Relaxed surfaces of LiNbSSe (R3m)

Miller indices refer to the conventional cell with roughly a = 3.4 Å, c = 20.0 Å. A slab's termination, or an adsorbate's site, needn't be the most stable one. Unless it was free, the lattice is the bulk crystal's, which may come from another functional.

A (0001) slab (4 Li, 4 Nb, 4 S and 4 Se atoms), relaxed in r2SCAN+rVV10 with the first 6 atoms held:
16
Lattice="3.4237 0 0 0 5.93 0 0 0 28.0608" pbc="T T F"
Se 1.712 0.988 12.169
Se 0 3.953 12.169
Li 0 1.977 14.03
Li 1.712 4.942 14.03
S 0 0 15.561
S 1.712 2.965 15.561
Li 0 5.915 7.683
S 1.712 0.994 8.928
S 0 3.949 8.92
Nb 1.712 2.982 10.453
Nb 0 5.915 10.486
Nb 0 1.983 17.123
Nb 1.712 4.935 17.103
Se 1.712 3.011 18.81
Se 0 5.883 18.81
Li 1.712 1.023 20.056

A (11-20) slab (7 Li, 7 Nb, 7 S and 7 Se atoms), relaxed in r2SCAN+rVV10:
28
Lattice="5.93 0 0 1.9767 6.6404 0 0 0 25.0511" pbc="T T F"
Se 3.913 4.834 7.144
S 4.064 1.482 7.307
Li 2.007 6.57 7.494
Nb 5.686 3.146 7.773
Li 4.96 6.548 8.815
Nb 2.95 3.106 9.014
S 1.052 1.517 9.117
Se 6.994 4.885 9.151
Li 5.925 0.048 10.849
S 3.944 1.579 10.796
Nb 5.953 3.109 10.791
Se 3.95 4.787 10.791
Li 2.961 0.039 12.526
S 0.987 1.567 12.526
Nb 2.957 3.113 12.526
Se 6.906 4.806 12.526
Li 5.925 0.048 14.202
S 3.944 1.579 14.255
Nb 5.953 3.109 14.26
Se 3.95 4.787 14.26
S 1.052 1.517 15.934
Se 6.994 4.885 15.9
Nb 2.95 3.106 16.037
Li 4.96 6.548 16.236
Nb 5.686 3.146 17.278
Li 2.007 6.57 17.557
S 4.064 1.482 17.744
Se 3.913 4.834 17.908

A (0001) slab (2 Li, 2 Nb, 2 S and 2 Se atoms), relaxed in r2SCAN+rVV10 with the first 4 atoms held:
8
Lattice="3.4237 0 0 -1.7118 2.965 0 0 0 26.1997" pbc="T T F"
Nb 0 0 10.471
Se 1.712 0.988 12.169
Li 0 1.977 14.03
S 0 0 15.561
Li 0 0 7.493
S 1.712 0.988 8.895
Nb 0 1.977 17.117
Se 0 0 18.787

A (01-18) slab (14 Li, 14 Nb, 14 S and 14 Se atoms), relaxed in r2SCAN+rVV10 with the first 22 atoms held:
56
Lattice="6.8474 0 0 0 10.3252 0 0 0 28.128" pbc="T T F"
S 1.712 7.535 11.74
S 5.136 7.535 11.74
Nb 1.712 10.046 11.656
Nb 5.136 10.046 11.656
Se 0 1.57 12.321
Se 3.424 1.57 12.321
Li 1.712 3.523 13.111
Li 5.136 3.523 13.111
S 0 5.265 13.647
S 3.424 5.265 13.647
Nb 0 7.775 13.563
Nb 3.424 7.775 13.563
Se 1.712 9.625 14.228
Se 5.136 9.625 14.228
Li 0 1.253 15.017
Li 3.424 1.253 15.017
Nb 1.712 5.505 15.47
Nb 5.136 5.505 15.47
S 1.712 2.994 15.554
S 5.136 2.994 15.554
Se 0 7.354 16.135
Se 3.424 7.354 16.135
Se 0 5.045 6.289
Li 0 0.385 7.46
S 1.739 1.922 7.927
S 5.108 1.921 7.927
Nb 1.508 4.293 8.121
Nb 5.338 4.292 8.12
Se 3.424 6.144 8.206
Li 1.88 8.069 9.333
Li 4.966 8.07 9.332
Nb 0 2.053 9.776
Nb 3.424 2.072 9.776
S 0 9.805 9.765
S 3.423 9.881 9.811
Se 1.681 3.9 10.587
Se 5.166 3.901 10.586
Li 3.424 5.843 11.01
Li 0 5.798 11.182
Li 5.11 9.177 16.944
Li 1.74 9.168 16.961
S 0.005 0.675 17.202
S 3.422 0.677 17.313
Nb 3.429 3.195 17.393
Nb 6.841 3.2 17.397
Se 5.129 5.046 18.083
Se 1.714 5.077 18.077
Li 6.826 7.347 18.858
Li 3.443 7.405 18.861
Nb 1.574 0.852 19.011
Nb 5.272 0.851 18.999
S 1.693 8.907 19.509
S 5.154 8.922 19.514
Se 3.45 2.394 20.018
Se 6.812 2.559 20.098
Li 1.817 4.116 20.317

A (01-12) slab (10 Li, 10 Nb, 10 S and 10 Se atoms), relaxed in r2SCAN+rVV10 with the first 12 atoms held:
40
Lattice="6.8474 0 0 0 6.9283 0 0 0 27.5365" pbc="T T F"
Nb 0 1.275 11.621
Nb 3.424 1.275 11.621
S 0 6.154 13.074
S 3.424 6.154 13.074
Li 1.712 4.405 13.584
Li 5.136 4.405 13.584
Se 0 2.339 14
Se 3.424 2.339 14
Nb 1.712 0.429 14.463
Nb 5.136 0.429 14.463
S 1.712 5.308 15.915
S 5.136 5.308 15.915
S 0 0.92 7.441
S 3.424 0.919 7.442
Li 1.712 6.073 7.778
Li 5.135 6.073 7.778
Se 0 4.021 8.191
Se 3.424 4.02 8.19
Nb 1.711 2.113 8.769
Nb 5.136 2.113 8.769
S 1.712 0.092 10.243
S 5.135 0.092 10.243
Li 0 5.206 10.481
Li 3.424 5.206 10.479
Se 1.712 3.185 11.152
Se 5.136 3.185 11.152
Li 3.424 3.536 16.358
Li 0 3.584 16.579
Se 1.737 1.517 16.883
Se 5.11 1.517 16.883
Nb 3.424 6.474 17.258
Nb 0 6.566 17.327
S 3.424 4.402 18.828
S 0 4.669 19.067
Li 1.727 2.698 19.426
Li 5.12 2.698 19.426
Nb 2.03 6.195 19.692
Nb 4.817 6.195 19.692
Se 0 0.906 19.818
Se 3.424 0.912 21.05

A (0001) slab (6 Li, 6 Nb, 6 S and 6 Se atoms), relaxed in r2SCAN+rVV10 with the first 9 atoms held:
24
Lattice="5.93 0 0 2.965 5.1355 0 0 0 28.0608" pbc="T T F"
Se 3.953 0 12.169
Se 0.988 1.712 12.169
Se 3.953 3.424 12.169
Li 1.977 0 14.03
Li 4.942 1.712 14.03
Li 1.977 3.424 14.03
S 0 0 15.561
S 2.965 1.712 15.561
S 5.93 3.424 15.561
Li 0 0 7.651
Li 2.965 1.712 7.651
S 6.914 1.719 8.915
S 3.962 3.424 8.915
S 6.914 5.128 8.915
Nb 0 0 10.477
Nb 2.965 1.712 10.477
Nb 5.93 3.424 10.455
Nb 1.985 0 17.113
Nb 4.937 1.705 17.113
Nb 7.902 3.431 17.113
Se 0.042 0 18.803
Se 2.944 1.748 18.803
Se 5.909 3.387 18.803
Li 3.953 0 20.109
